Relaxed surfaces of Zr2Nb2AsC3 (P63/mmc)

Miller indices refer to the conventional cell with roughly a = 3.3 Å, c = 23.2 Å. A slab's termination, or an adsorbate's site, needn't be the most stable one. Unless it was free, the lattice is the bulk crystal's, which may come from another functional.

A (10-10) slab with C2Nb4 beyond the crystal's formula (8 As, 26 C, 20 Nb and 16 Zr atoms), relaxed in r2SCAN:
70
Lattice="3.3318 0 0 0 22.7322 0 0 0 28.4654" pbc="T T F"
As 0 17.049 7.072
Nb 0 12.612 7.927
Nb 0 21.486 7.927
Zr 1.666 15.243 8.361
Zr 1.666 18.855 8.361
C 1.666 11.494 8.592
C 1.666 22.605 8.592
C 0 14.01 9.48
C 0 20.089 9.48
Nb 0 1.002 9.73
Nb 0 10.365 9.73
As 1.666 17.049 10.32
C 1.666 2.369 10.369
C 1.666 8.998 10.369
Nb 1.666 12.783 10.515
Nb 1.666 21.315 10.515
Zr 0 3.614 11.186
Zr 0 7.752 11.186
C 0 11.476 11.443
Zr 0 15.207 11.396
Zr 0 18.892 11.396
C 0 22.623 11.443
As 1.666 5.683 11.808
Nb 1.666 1.155 12.397
Nb 1.666 10.211 12.397
C 1.666 14.003 12.435
C 1.666 20.095 12.435
C 0 2.539 13.16
C 0 8.827 13.16
Nb 0 12.643 13.311
Nb 0 21.455 13.311
As 0 17.049 13.448
Zr 1.666 3.776 14.104
Zr 1.666 7.59 14.104
C 1.666 0 14.233
C 1.666 11.366 14.233
Zr 1.666 15.142 14.361
Zr 1.666 18.957 14.361
As 0 5.683 15.018
Nb 0 1.277 15.154
Nb 0 10.089 15.154
C 0 13.905 15.305
C 0 20.193 15.305
C 1.666 2.637 16.03
C 1.666 8.729 16.03
Nb 1.666 12.521 16.068
Nb 1.666 21.577 16.068
As 1.666 17.049 16.657
C 0 0.11 17.022
C 0 11.256 17.022
Zr 0 3.841 17.069
Zr 0 7.526 17.069
Zr 0 14.98 17.279
Zr 0 19.118 17.279
Nb 1.666 1.417 17.951
Nb 1.666 9.949 17.951
As 1.666 5.683 18.145
C 1.666 13.735 18.097
C 1.666 20.364 18.097
Nb 0 12.368 18.735
Nb 0 21.731 18.735
C 0 2.644 18.985
C 0 8.722 18.985
C 1.666 0.128 19.874
C 1.666 11.239 19.874
Zr 1.666 3.877 20.105
Zr 1.666 7.489 20.105
Nb 0 1.246 20.538
Nb 0 10.12 20.538
As 0 5.683 21.394

A (10-10) slab with Nb2 beyond the crystal's formula (8 As, 24 C, 18 Nb and 16 Zr atoms), relaxed in r2SCAN:
66
Lattice="3.3318 0 0 0 22.7322 0 0 0 28.4654" pbc="T T F"
As 0 17.213 7.18
Nb 0 12.694 7.938
Zr 1.666 15.341 8.392
C 1.666 11.565 8.588
Zr 1.666 19.002 8.595
C 0 14.071 9.501
C 0 20.195 9.537
Nb 0 10.412 9.71
Nb 0 0.894 9.782
C 1.666 2.174 10.259
C 1.666 9.033 10.331
As 1.666 17.069 10.394
Nb 1.666 12.821 10.522
Nb 1.666 21.221 10.692
Zr 0 3.564 11.091
Zr 0 7.771 11.134
C 0 11.506 11.435
Zr 0 15.219 11.446
C 0 22.587 11.513
Zr 0 18.836 11.553
As 1.666 5.65 11.658
Nb 1.666 1.132 12.365
Nb 1.666 10.227 12.367
C 1.666 14.021 12.472
C 1.666 20.074 12.538
C 0 2.546 13.083
C 0 8.843 13.117
Nb 0 12.633 13.326
Nb 0 21.402 13.369
As 0 17.026 13.541
Zr 1.666 3.808 13.987
Zr 1.666 7.616 14.047
C 1.666 0 14.233
C 1.666 11.366 14.233
Zr 1.666 15.116 14.419
Zr 1.666 18.924 14.479
As 0 5.706 14.924
Nb 0 1.33 15.096
Nb 0 10.099 15.14
C 0 13.889 15.348
C 0 20.186 15.382
C 1.666 2.659 15.928
C 1.666 8.711 15.994
Nb 1.666 12.506 16.099
Nb 1.666 21.6 16.101
As 1.666 17.083 16.808
Zr 0 3.896 16.913
C 0 0.145 16.953
Zr 0 7.513 17.019
C 0 11.226 17.03
Zr 0 14.961 17.332
Zr 0 19.168 17.374
Nb 1.666 1.511 17.773
Nb 1.666 9.911 17.944
As 1.666 5.663 18.071
C 1.666 13.699 18.134
C 1.666 20.558 18.207
Nb 0 21.839 18.684
Nb 0 12.32 18.755
C 0 2.537 18.928
C 0 8.661 18.965
Zr 1.666 3.73 19.871
C 1.666 11.167 19.878
Zr 1.666 7.392 20.073
Nb 0 10.038 20.528
As 0 5.519 21.285

A (10-10) slab (8 As, 24 C, 16 Nb and 16 Zr atoms), relaxed in r2SCAN with the first 40 atoms held:
64
Lattice="3.3318 0 0 0 22.7322 0 0 0 31.3509" pbc="T T F"
Nb 1.666 1.203 12.309
Nb 1.666 10.163 12.309
C 1.666 13.882 12.309
C 1.666 20.216 12.309
C 0 2.516 13.271
C 0 8.85 13.271
Nb 0 12.569 13.271
As 0 17.049 13.271
Nb 0 21.529 13.271
C 1.666 0 14.233
Zr 1.666 3.726 14.233
Zr 1.666 7.64 14.233
C 1.666 11.366 14.233
Zr 1.666 15.092 14.233
Zr 1.666 19.006 14.233
Nb 0 1.203 15.195
As 0 5.683 15.195
Nb 0 10.163 15.195
C 0 13.882 15.195
C 0 20.216 15.195
C 1.666 2.516 16.156
C 1.666 8.85 16.156
Nb 1.666 12.569 16.156
As 1.666 17.049 16.156
Nb 1.666 21.529 16.156
C 0 0 17.118
Zr 0 3.726 17.118
Zr 0 7.64 17.118
C 0 11.366 17.118
Zr 0 15.092 17.118
Zr 0 19.006 17.118
Nb 1.666 1.203 18.08
As 1.666 5.683 18.08
Nb 1.666 10.163 18.08
C 1.666 13.882 18.08
C 1.666 20.216 18.08
C 0 2.516 19.042
C 0 8.85 19.042
Nb 0 12.569 19.042
Nb 0 21.529 19.042
As 0 17.049 7.165
Zr 1.666 15.128 8.486
Zr 1.666 18.971 8.486
C 0 13.904 9.418
C 0 20.194 9.418
As 1.666 17.049 10.299
Nb 1.666 12.682 10.588
Nb 1.666 21.417 10.588
C 0 0.072 11.312
C 0 11.294 11.312
Zr 0 15.17 11.376
Zr 0 18.928 11.376
Zr 1.666 3.804 19.975
Zr 1.666 7.562 19.975
C 1.666 11.438 20.039
C 1.666 22.66 20.039
Nb 0 1.315 20.763
Nb 0 10.051 20.763
As 0 5.683 21.052
C 1.666 2.538 21.932
C 1.666 8.828 21.932
Zr 0 3.762 22.865
Zr 0 7.604 22.865
As 1.666 5.683 24.186
